Relaxed surfaces of SWSe (P-3m1)

Miller indices refer to the conventional cell with roughly a = 3.2 Å, c = 12.8 Å. A slab's termination, or an adsorbate's site, needn't be the most stable one. Unless it was free, the lattice is the bulk crystal's, which may come from another functional.

A (0001) slab (2 S, 2 Se and 2 W atoms), relaxed in r2SCAN+rVV10:
6
Lattice="3.2358 0 0 -1.6179 2.8023 0 0 0 24.3263" pbc="T T F"
Se 0 1.868 7.379
W 1.618 0.934 9.075
S 0 1.868 10.605
S 1.618 0.934 13.722
W 0 1.868 15.251
Se 1.618 0.934 16.947

A (0001) slab (4 S, 4 Se and 4 W atoms), relaxed in r2SCAN+rVV10 with the first 6 atoms held:
12
Lattice="3.2358 0 0 -1.6179 2.8023 0 0 0 37.2236" pbc="T T F"
S 1.618 0.934 13.732
W 0 1.868 15.259
Se 1.618 0.934 16.956
Se 0 1.868 20.267
W 1.618 0.934 21.964
S 0 1.868 23.492
Se 0 1.868 7.379
W 1.618 0.934 9.075
S 0 1.868 10.605
S 1.618 0.934 26.619
W 0 1.868 28.148
Se 1.618 0.934 29.844
